Relaxed structures: Fm-3m VN(100) on Fm-3m SrO(100)

8 cells of VN(100) on 5 of SrO(100), with [010] along [01-3]; the film is strained by −0.7% and −0.7% in the plane and +0.6% along its normal. The learned potential PET-MAD placed the film on the substrate, for up to three pairs of terminations. DFT then relaxed up to 6 Å on each side of the interface, with the rest of the substrate held and the rest of the film rigid, and the same atoms of each slab alone.

The interface (48 N, 35 O, 35 Sr and 48 V atoms), relaxed in r2SCAN+rVV10:
166
Lattice="3.6408 7.2816 0 -7.2816 3.6408 0 0 0 43.2" pbc="T T F"
Sr 0 0 7.268
O -1.821 1.816 7.339
Sr -3.641 3.641 7.268
Sr 0 3.641 7.268
O -5.462 5.457 7.339
O -1.822 5.457 7.339
O 1.819 5.457 7.339
Sr -3.641 7.282 7.268
Sr 0 7.282 7.268
O -1.822 9.098 7.339
O -0.001 0.001 9.819
Sr -1.82 1.822 9.818
O -3.642 3.642 9.819
O -0.001 3.642 9.819
Sr -5.461 5.463 9.818
Sr -1.82 5.463 9.818
Sr 1.821 5.463 9.818
O -3.642 7.283 9.819
O -0.001 7.283 9.819
Sr -1.82 9.104 9.818
Sr 0 0 12.399
O -1.82 1.82 12.399
Sr -3.641 3.641 12.399
Sr 0 3.641 12.399
O -5.461 5.461 12.399
O -1.82 5.461 12.399
O 1.82 5.461 12.399
Sr -3.641 7.282 12.399
Sr 0 7.282 12.399
O -1.82 9.102 12.399
O 0 0 14.974
Sr -1.82 1.82 14.974
O -3.641 3.641 14.974
O 0 3.641 14.974
Sr -5.461 5.461 14.974
Sr -1.82 5.461 14.974
Sr 1.82 5.461 14.974
O -3.641 7.282 14.974
O 0 7.282 14.974
Sr -1.82 9.102 14.974
Sr 0 0 17.548
O -1.82 1.82 17.548
Sr -3.641 3.641 17.548
Sr 0 3.641 17.548
O -5.461 5.461 17.548
O -1.82 5.461 17.548
O 1.82 5.461 17.548
Sr -3.641 7.282 17.548
Sr 0 7.282 17.548
O -1.82 9.102 17.548
O 0 0 20.134
Sr -1.818 1.828 20.12
Sr -5.455 5.46 20.118
Sr -1.819 5.46 20.062
Sr 1.808 5.468 20.119
O -3.606 7.248 20.149
Sr -1.825 9.09 20.117
O -3.609 3.672 20.155
O -0.032 3.678 20.156
O -0.039 7.247 20.151
O -1.822 1.871 22.528
O -5.405 5.462 22.527
O 1.771 5.481 22.535
O -1.837 9.043 22.538
Sr -3.725 3.55 22.745
Sr 3.628 7.285 22.692
Sr 0.09 3.577 22.768
Sr -3.708 7.36 22.753
Sr 0.067 7.355 22.783
O -1.77 5.461 23.38
V -1.882 5.426 25.185
N -2.566 3.634 25.436
N -3.475 6.428 25.422
N -1.66 0.853 25.506
N -5.269 2.793 25.529
N -4.325 9.075 25.465
N 0.183 4.501 25.59
N -6.231 5.454 25.607
N -0.721 7.275 25.571
V -3.4 1.859 25.845
V 1.182 6.295 25.84
V -5.217 7.252 25.849
V -2.489 8.322 25.834
V -0.778 2.638 25.866
V -7.173 3.61 25.904
V -4.391 4.595 25.855
V -2.567 3.69 27.584
N -1.654 5.451 27.628
V -3.458 6.282 27.57
V -0.804 7.253 27.632
V -1.637 0.865 27.695
N -3.452 1.799 27.734
V -5.291 2.645 27.677
N -4.413 4.508 27.745
V 0.105 4.54 27.671
V -6.226 5.482 27.747
N 1.048 6.353 27.729
N -5.281 7.277 27.737
N -2.611 8.138 27.735
V -4.388 9.106 27.655
N -0.783 2.719 27.751
N -7.098 3.623 27.779
N -2.594 3.648 29.719
N -3.432 6.346 29.712
N -0.773 7.276 29.744
N -4.417 9.099 29.738
N -1.626 0.879 29.759
V -3.443 1.786 29.823
N -5.265 2.707 29.754
N 0.193 4.511 29.756
V -1.589 5.441 29.804
N -6.236 5.455 29.785
V 1.037 6.376 29.842
V -5.231 7.245 29.834
V -0.826 2.749 29.858
V -7.062 3.574 29.857
V -4.384 4.59 29.855
V -2.612 8.189 29.85
V -1.66 0.892 31.811
N -3.48 1.802 31.811
V -5.301 2.712 31.811
N -0.75 2.712 31.811
N -7.121 3.622 31.811
V -2.57 3.622 31.811
N -4.39 4.532 31.811
V 0.161 4.532 31.811
V -6.211 5.443 31.811
N -1.66 5.443 31.811
V -3.48 6.353 31.811
N 1.071 6.353 31.811
N -5.301 7.263 31.811
V -0.75 7.263 31.811
N -2.57 8.173 31.811
V -4.39 9.084 31.811
N -1.657 0.888 33.849
N -5.298 2.709 33.849
N -2.567 3.619 33.849
N 0.163 4.529 33.849
N -6.208 5.439 33.849
N -3.477 6.349 33.849
N -0.747 7.26 33.849
N -4.388 9.08 33.849
V -3.479 1.797 33.972
V -0.748 2.707 33.972
V -7.12 3.618 33.972
V -4.389 4.528 33.972
V -1.659 5.438 33.972
V 1.072 6.348 33.972
V -5.299 7.258 33.972
V -2.569 8.168 33.972
V -1.661 0.891 35.774
V -5.302 2.711 35.774
V -2.571 3.621 35.774
V 0.16 4.531 35.774
V -6.212 5.442 35.774
V -3.481 6.352 35.774
V -0.751 7.262 35.774
V -4.391 9.082 35.774
N -3.477 1.802 36.029
N -0.746 2.712 36.029
N -7.118 3.622 36.029
N -4.387 4.532 36.029
N -1.657 5.443 36.029
N 1.074 6.353 36.029
N -5.298 7.263 36.029
N -2.567 8.173 36.029

The strained slab of Fm-3m VN(100) alone (48 N and 48 V atoms), relaxed in r2SCAN+rVV10:
96
Lattice="3.6408 7.2816 0 -7.2816 3.6408 0 0 0 24" pbc="T T F"
N -2.578 3.576 6.682
N -3.53 6.288 6.684
N 1.931 8.108 6.684
N -4.398 9.037 6.682
N -5.321 2.665 6.905
N 0.14 4.486 6.905
N -6.251 5.388 6.911
N -0.789 7.208 6.911
V -3.441 1.799 7.04
V -0.848 2.605 7.039
V -5.261 7.261 7.04
V -2.668 8.066 7.04
V -4.34 4.476 7.06
V -1.765 5.383 7.06
V 1.121 6.296 7.06
V -3.586 10.844 7.059
V -2.644 3.606 8.83
V -3.466 6.279 8.834
V 1.996 8.1 8.834
V -4.465 9.066 8.83
N -3.47 1.747 8.927
N -0.82 2.676 8.927
N -5.291 7.207 8.927
N -2.641 8.136 8.927
N -7.124 3.563 8.969
V 0.177 4.432 9.042
N -4.448 4.497 8.968
N -1.662 5.384 8.969
V -6.288 5.45 9.042
N 1.013 6.318 8.968
V -0.827 7.271 9.042
V -1.644 9.893 9.043
N -1.709 0.905 10.941
N -2.581 3.51 10.94
N -3.53 6.366 10.941
N -4.402 8.97 10.94
N -5.357 2.732 11.035
V -0.69 2.69 11.031
N 0.104 4.553 11.035
N -6.216 5.322 11.036
N -0.754 7.142 11.036
V -5.421 7.183 11.031
V -2.51 8.152 11.031
V 0.041 9.004 11.031
V -4.283 4.527 11.109
V -1.83 5.345 11.112
V 1.178 6.348 11.109
V -3.651 10.805 11.112
V -1.689 0.847 13.04
N -3.51 1.757 13.04
V -5.33 2.667 13.04
N -0.779 2.667 13.04
N -7.15 3.577 13.04
V -2.599 3.577 13.04
N -4.42 4.487 13.04
V 0.131 4.487 13.04
V -6.24 5.398 13.04
N -1.689 5.398 13.04
V -3.51 6.308 13.04
N 1.042 6.308 13.04
N -5.33 7.218 13.04
V -0.779 7.218 13.04
N -2.599 8.128 13.04
V -4.42 9.038 13.04
N -1.686 0.843 15.078
N -5.327 2.664 15.078
N -2.597 3.574 15.078
N 0.134 4.484 15.078
N -6.237 5.394 15.078
N -3.507 6.304 15.078
N -0.776 7.215 15.078
N -4.417 9.035 15.078
V -0.778 2.662 15.201
V -4.418 4.483 15.201
V -1.688 5.393 15.201
V 1.043 6.303 15.201
V -5.329 7.213 15.201
V -2.598 8.123 15.201
V 0.133 9.034 15.201
V -3.508 10.854 15.201
V -1.69 0.846 17.003
V -5.331 2.666 17.003
V -2.6 3.576 17.003
V 0.13 4.486 17.003
V -6.241 5.396 17.003
V -3.51 6.307 17.003
V -0.78 7.217 17.003
V -4.421 9.037 17.003
N -3.506 1.757 17.258
N -0.776 2.667 17.258
N -7.147 3.577 17.258
N -4.417 4.487 17.258
N -1.686 5.397 17.258
N 1.045 6.308 17.258
N -5.327 7.218 17.258
N -2.596 8.128 17.258
